Relaxed structures from a DFT study of the aqueous equilibrium [Ce(HO2)2(H2O)5]⁺ ⇌ [Ce(HO2)2(OH)(H2O)3] + H2O + H⁺; ligand, in any protonation state: peroxide

They can include metastable forms and fragments. Learned potentials proposed many of the starting structures.

A dissolved species (1 Ce, 14 H and 10 O atoms, charge +1, doublet), relaxed in B3LYP-D4 in a continuum of water:
25
pbc="F F F"
Ce 0.198 -0.234 -0.345
O 0.51 0.888 2.716
O 1.409 0.454 1.645
O 1.699 -0.6 -2.084
O 2.671 -0.661 -0.986
O -2.169 -1.08 -1.102
O 0.589 -2.817 -0.182
O -1.085 -1.257 1.845
O -1.327 1.639 0.776
O 1.665 2.169 -0.346
O -0.717 1.238 -2.309
H -0.071 0.105 2.816
H 3.119 0.202 -1.032
H -2.418 -1.966 -0.794
H -2.32 -1.092 -2.061
H 0.716 -3.181 0.708
H 1.362 -3.113 -0.688
H -2.042 -1.103 1.881
H -0.971 -2.198 2.053
H -1.25 2.506 0.349
H -0.812 1.708 1.61
H 1.079 2.939 -0.291
H 1.719 1.814 0.58
H -1.493 1.78 -2.098
H -0.061 1.86 -2.661

A dissolved species (1 Ce, 8 H and 7 O atoms, charge +1, doublet), relaxed in B3LYP-D4 in a continuum of water:
16
pbc="F F F"
Ce -0.113 0.006 0.82
O -2.373 1.217 0.967
O -1.225 1.889 1.595
O 1.564 -0.229 2.387
O 2.276 0.674 1.475
O 0.334 1.613 -1.139
O -1.68 -1.974 0.195
O 1.317 -1.384 -0.868
H -2.537 1.745 0.164
H 2.933 0.098 1.044
H -0.347 2.282 -1.317
H 0.535 1.211 -1.999
H -1.319 -2.711 -0.323
H -2.532 -1.761 -0.219
H 0.95 -1.611 -1.736
H 2.217 -1.067 -1.045

A dissolved species (1 Ce, 14 H and 10 O atoms, charge +1, doublet), relaxed in B3LYP-D4 in a continuum of water:
25
pbc="F F F"
Ce 0.09 0.286 0.351
O -2.473 -1.441 -0.823
O -2.267 -0.279 0.044
O 0.183 2.172 1.712
O -1.158 1.713 2.095
O -0.164 -0.554 -2.191
O 2.37 -0.882 -0.204
O -0.226 -2.388 0.403
O -1.605 2.003 -1.1
O 1.635 1.933 -0.954
O 0.947 -0.641 2.654
H -1.911 -1.229 -1.599
H -1.025 1.321 2.977
H -0.152 0.135 -2.875
H 0.457 -1.233 -2.499
H 2.627 -1.604 0.391
H 3.136 -0.286 -0.225
H -1.125 -2.387 0.003
H -0.329 -2.803 1.273
H -2.168 1.215 -0.882
H -1.465 1.962 -2.058
H 1.83 1.68 -1.87
H 1.29 2.838 -1.01
H 0.868 -0.033 3.406
H 0.634 -1.499 2.982

A dissolved species (1 Ce, 12 H and 9 O atoms, charge +1, doublet), relaxed in B3LYP-D4 in a continuum of water:
22
pbc="F F F"
Ce -0.215 -0.013 0.056
O -0.362 1.452 -2.092
O -1.637 1.088 -1.454
O 0.013 -2.542 0.661
O -1.31 -1.928 0.833
O -0.192 -1.656 -2.085
O 0.555 2.428 0.747
O -2.138 0.923 1.581
O 0.772 -0.1 2.503
O 2.309 -0.259 -0.578
H 2.703 -1.123 -0.376
H 1.075 -0.975 2.792
H -2.635 0.242 2.061
H 0.498 3.061 0.014
H 0.603 -1.622 -2.639
H -0.05 -2.972 -0.212
H 1.508 0.5 2.699
H 0.007 2.81 1.451
H -0.32 0.864 -2.866
H -2.809 1.437 1.104
H 2.557 -0.078 -1.498
H -0.933 -1.537 -2.701

A dissolved species (1 Ce, 16 H and 11 O atoms, charge +1, doublet), relaxed in B3LYP-D4 in a continuum of water:
28
pbc="F F F"
Ce -0.203 0.021 0.005
O -3.363 0.983 -0.273
O -2.377 0.646 0.752
O 2.252 -2.047 -0.973
O 0.795 -2.143 -0.897
O 1.615 0.456 -1.874
O 2.124 -0.426 1.207
O -1.251 1.599 -1.813
O -1.759 -1.436 -1.549
O -0.59 -2.294 1.312
O -0.371 0.531 2.605
O 0.816 2.428 0.358
H -3.864 1.705 0.143
H 2.525 -2.925 -1.29
H 2.224 1.193 -1.716
H 2.155 -0.358 -1.789
H 2.732 0.329 1.205
H 2.507 -1.07 0.572
H -2.17 1.592 -1.45
H -0.949 2.517 -1.745
H -2.511 -1.857 -1.102
H -1.171 -2.166 -1.809
H 0.074 -2.603 0.64
H -0.128 -2.305 2.164
H -1.234 0.967 2.705
H 0.278 1.186 2.907
H 1.634 2.449 0.879
H 0.211 3.028 0.823

A dissolved species (1 Ce, 16 H and 11 O atoms, charge +1, doublet), relaxed in B3LYP-D4 in a continuum of water:
28
pbc="F F F"
Ce -0.244 0.024 0.183
O -3.365 0.94 -0.326
O -2.461 0.601 0.77
O 2.137 -2.143 -0.883
O 0.7 -2.287 -0.675
O 1.588 0.402 -1.684
O 2.077 -0.552 1.341
O -1.164 1.682 -1.653
O -1.511 -1.369 -1.682
O -0.722 -2.255 1.485
O -0.351 0.567 2.769
O 0.949 2.314 0.63
H -3.933 1.623 0.07
H 2.414 -3.016 -1.208
H 2.008 -0.485 -1.694
H 1.202 0.518 -2.566
H 2.692 0.198 1.344
H 2.444 -1.188 0.691
H -2.108 1.641 -1.366
H -0.884 2.598 -1.507
H -0.684 -1.903 -1.765
H -1.603 -0.889 -2.519
H -0.033 -2.62 0.871
H -0.324 -2.262 2.369
H -1.014 1.236 3.002
H 0.484 0.902 3.132
H 1.308 2.727 -0.171
H 0.398 2.997 1.043

A dissolved species (1 Ce, 16 H and 11 O atoms, charge +1, doublet), relaxed in B3LYP-D4 in a continuum of water:
28
pbc="F F F"
Ce 0.005 0.028 0.083
O -2.888 0.3 1.681
O -1.892 1.125 0.999
O 0.825 1.831 -2.773
O 1.47 0.686 -2.112
O -2.037 -1.61 0.043
O 0.314 -1.765 1.973
O 2.621 -0.478 0.271
O 0.603 -2.122 -1.332
O 0.305 2.579 -0.366
O 1.086 1.142 2.218
O -1.292 0.482 -2.135
H -3.725 0.73 1.437
H 2.323 1.042 -1.809
H -2.593 -1.129 0.704
H -1.931 -2.51 0.386
H -0.032 -2.647 1.76
H 1.24 -1.912 2.223
H 2.973 -0.28 1.152
H 2.87 -1.4 0.099
H -0.185 -2.585 -1.657
H 1.06 -1.816 -2.133
H 0.463 2.51 -1.37
H -0.513 3.085 -0.253
H 0.968 0.603 3.017
H 0.665 1.991 2.426
H -0.619 1.104 -2.563
H -2.083 1.017 -1.97

A dissolved species (1 Ce, 12 H and 9 O atoms, charge +1, doublet), relaxed in B3LYP-D4 in a continuum of water:
22
pbc="F F F"
Ce 0.443 -0.174 -0.032
O 1.638 -2.405 0.585
O 0.946 -1.701 1.674
O 2.619 0.401 -0.687
O 2.261 -0.417 -1.856
O -1.779 0.299 1.293
O 1.259 1.3 1.983
O -0.048 2.406 -0.508
O -1.175 -2.219 -0.598
O -0.91 0.163 -2.321
H 1.056 -3.161 0.392
H 2.116 0.241 -2.559
H -1.7 0.947 2.011
H -2.158 -0.492 1.709
H 1.448 0.787 2.785
H 0.68 2.022 2.272
H 0.403 3.029 0.083
H -0.985 2.653 -0.462
H -1.398 -2.736 0.192
H -2.027 -2.016 -1.014
H -0.822 1.065 -2.667
H -1.867 0.007 -2.275

A dissolved species (1 Ce, 10 H and 8 O atoms, charge +1, doublet), relaxed in B3LYP-D4 in a continuum of water:
19
pbc="F F F"
Ce 0.011 0.397 0.111
O 1.161 2.397 -1.024
O -0.062 2.673 -0.259
O 1.912 0.616 1.476
O 1.924 -0.134 2.729
O -2.595 0.018 0.093
O 1.472 -1.326 -1.142
O -0.751 -0.251 2.496
O -0.849 0.298 -2.398
H 0.875 2.479 -1.952
H 2.397 -0.952 2.497
H -3.008 -0.159 -0.767
H -2.997 -0.616 0.708
H 2.089 -1.865 -0.621
H 1.039 -1.944 -1.753
H -1.23 -1.087 2.612
H 0.144 -0.387 2.889
H -0.152 0.325 -3.073
H -1.383 -0.481 -2.621

A dissolved species (1 Ce, 12 H and 9 O atoms, charge +1, doublet), relaxed in B3LYP-D4 in a continuum of water:
22
pbc="F F F"
Ce -0.12 -0.064 -0.083
O 0.114 -0.903 -2.277
O 1.529 -0.932 -1.878
O -1.001 -0.261 2.093
O -0.958 1.207 2.03
O -2.309 -1.454 -0.547
O 0.999 2.219 -0.756
O 2.143 0.344 1.207
O -1.962 1.512 -1.103
O 0.58 -2.479 0.645
H 1.919 -0.181 -2.359
H -0.204 1.438 2.6
H -2.169 -2.212 -1.136
H -2.731 -1.824 0.244
H 0.432 2.812 -1.273
H 1.332 2.761 -0.023
H 2.343 -0.34 1.865
H 2.941 0.407 0.659
H -2.804 1.036 -1.182
H -2.169 2.308 -0.586
H 0.682 -2.606 1.602
H 1.414 -2.79 0.258

A dissolved species (1 Ce, 14 H and 10 O atoms, charge +1, doublet), relaxed in B3LYP-D4 in a continuum of water:
25
pbc="F F F"
Ce 0.37 -0.036 0.143
O -2.094 0.164 0.411
O -2.783 0.477 -0.842
O 2.043 -1.082 1.407
O 2.082 -1.946 0.219
O 2.359 0.664 -1.425
O 1.184 2.309 0.963
O -0.176 -1.356 -2.046
O -0.532 1.688 -1.685
O -1.088 -2.248 0.765
O -0.326 0.295 2.662
H -3.527 1.027 -0.545
H 1.632 -2.759 0.512
H 2.995 -0.05 -1.593
H 2.095 0.979 -2.303
H 1.319 2.375 1.921
H 2.018 2.607 0.566
H -0.641 -2.189 -1.867
H -0.76 -0.866 -2.647
H -1.485 1.462 -1.557
H -0.445 2.616 -1.422
H -1.805 -1.567 0.687
H -1.058 -2.488 1.703
H -0.089 -0.458 3.225
H -1.289 0.381 2.748

A dissolved species (1 Ce, 10 H and 8 O atoms, charge +1, doublet), relaxed in B3LYP-D4 in a continuum of water:
19
pbc="F F F"
Ce 0.345 0.396 0.122
O 1.394 2.532 -0.848
O 0.223 2.721 0.021
O 2.239 0.006 1.422
O 2.774 -0.429 0.124
O 0.537 -0.498 -2.319
O -2.239 0.64 -0.21
O -0.504 -2.074 0.426
O -0.556 0.544 2.56
H 1.049 2.711 -1.741
H 2.805 -1.399 0.2
H 1.235 -1.151 -2.487
H -0.265 -0.874 -2.716
H -2.559 1.358 -0.779
H -2.755 -0.141 -0.467
H -0.931 -2.483 -0.344
H -1.108 -2.241 1.168
H -0.168 -0.068 3.206
H -1.517 0.452 2.665

A dissolved species (1 Ce, 16 H and 11 O atoms, charge +1, doublet), relaxed in B3LYP-D4 in a continuum of water:
28
pbc="F F F"
Ce 0.144 0.097 -0.039
O 1.925 -0.659 1.309
O 2.139 -2.102 1.399
O -2.974 -0.099 1.552
O -2.658 0.281 0.164
O -1.178 -0.534 -2.233
O -1.118 -1.835 1.12
O 1.114 -2.133 -1.066
O 1.629 2.168 0.64
O 1.886 0.569 -1.939
O -0.771 2.331 -1.108
O -0.804 1.166 2.139
H 3.106 -2.169 1.473
H -2.897 1.223 0.127
H -2.109 -0.61 -1.963
H -0.959 -1.391 -2.632
H -0.657 -2.164 1.906
H -1.918 -1.306 1.455
H 0.43 -2.799 -1.232
H 1.579 -2.43 -0.246
H 2.526 1.892 0.889
H 1.259 2.568 1.443
H 1.96 -0.211 -2.511
H 1.68 1.306 -2.536
H -0.103 3.029 -1.202
H -1.167 2.236 -1.988
H -1.712 0.707 2.135
H -0.353 0.866 2.942

A dissolved species (1 Ce, 12 H and 9 O atoms, charge +1, doublet), relaxed in B3LYP-D4 in a continuum of water:
22
pbc="F F F"
Ce 0.125 0.087 0.256
O 1.806 1.781 1.324
O 1.303 2.066 -0.025
O -2.06 -0.828 -1.992
O -1.477 -1.353 -0.758
O -1.851 1.58 -0.615
O 0.482 0.139 -2.373
O 2.363 -1.145 -0.3
O -1.314 0.819 2.298
O 0.815 -1.374 2.324
H 2.72 1.483 1.168
H -2.635 -1.551 -2.295
H -2.257 0.995 -1.286
H -1.599 2.386 -1.091
H 0.57 1.022 -2.763
H -0.4 -0.183 -2.653
H 2.554 -1.12 -1.252
H 2.408 -2.084 -0.059
H -2.274 0.856 2.159
H -1.19 0.306 3.113
H 0.215 -2.104 2.544
H 1.696 -1.778 2.277

A dissolved species (1 Ce, 16 H and 11 O atoms, charge +1, doublet), relaxed in B3LYP-D4 in a continuum of water:
28
pbc="F F F"
Ce -0.231 0.099 -0.055
O 0.121 3.16 -1.478
O -0.533 1.881 -1.747
O 0.622 -1.854 2.438
O 0.758 -0.428 2.14
O 0.633 -2.378 -0.313
O 0.542 2.339 1.013
O -2.198 -0.629 -1.631
O 2.497 0.141 0.206
O -2.308 1.294 0.983
O 0.851 -0.227 -2.537
O -1.831 -1.571 1.283
H 2.212 -0.184 1.097
H -2.721 0.675 1.607
H -2.039 -1.461 -2.104
H 1.467 -2.455 -0.801
H 0.517 0.701 -2.613
H -1.145 -1.945 1.879
H 0.531 2.879 0.182
H 0.878 -1.912 3.374
H 0.917 3.129 -2.036
H -2.083 2.079 1.508
H 1.818 -0.155 -2.533
H -2.16 -2.321 0.765
H 1.465 2.327 1.308
H 2.917 -0.621 -0.222
H 0.853 -2.594 0.614
H -2.349 0.029 -2.329

A dissolved species (1 Ce, 6 H and 6 O atoms, charge +1, doublet), relaxed in B3LYP-D4 in a continuum of water:
13
pbc="F F F"
Ce -0.508 -0.492 -0.042
O -2.102 -0.959 1.548
O -2.247 0.502 1.547
O 0.347 -1.988 -1.929
O -0.993 -1.411 -2.093
O 1.821 -0.755 1
O -0.255 1.954 -0.691
H 0.473 2.204 -1.282
H 2.094 -0.144 1.704
H 2.587 -0.828 0.408
H 0.893 -1.49 -2.565
H -1.838 0.777 2.389
H -0.271 2.63 0.006

A dissolved species (1 Ce, 12 H and 9 O atoms, charge +1, doublet), relaxed in B3LYP-D4 in a continuum of water:
22
pbc="F F F"
Ce 0.218 0.027 -0.371
O 1.69 1.283 0.957
O 1.497 1.087 2.393
O 0.992 0.954 -2.388
O 0.133 1.919 -3.067
O 0.913 -1.528 1.67
O -1.856 1.196 -1.42
O -1.608 -1.824 -0.519
O 1.704 -1.876 -1.289
O -1.167 0.99 1.654
H -2.269 1.884 -0.876
H -1.57 -2.55 0.124
H 1.552 -2.155 -2.206
H 1.219 -0.838 2.294
H -0.436 1.152 2.286
H 0.547 2.772 -2.853
H 2.171 1.664 2.788
H -2.529 -1.519 -0.507
H 0.191 -1.987 2.127
H 1.736 -2.696 -0.771
H -1.361 1.672 -2.131
H -1.767 0.376 2.105
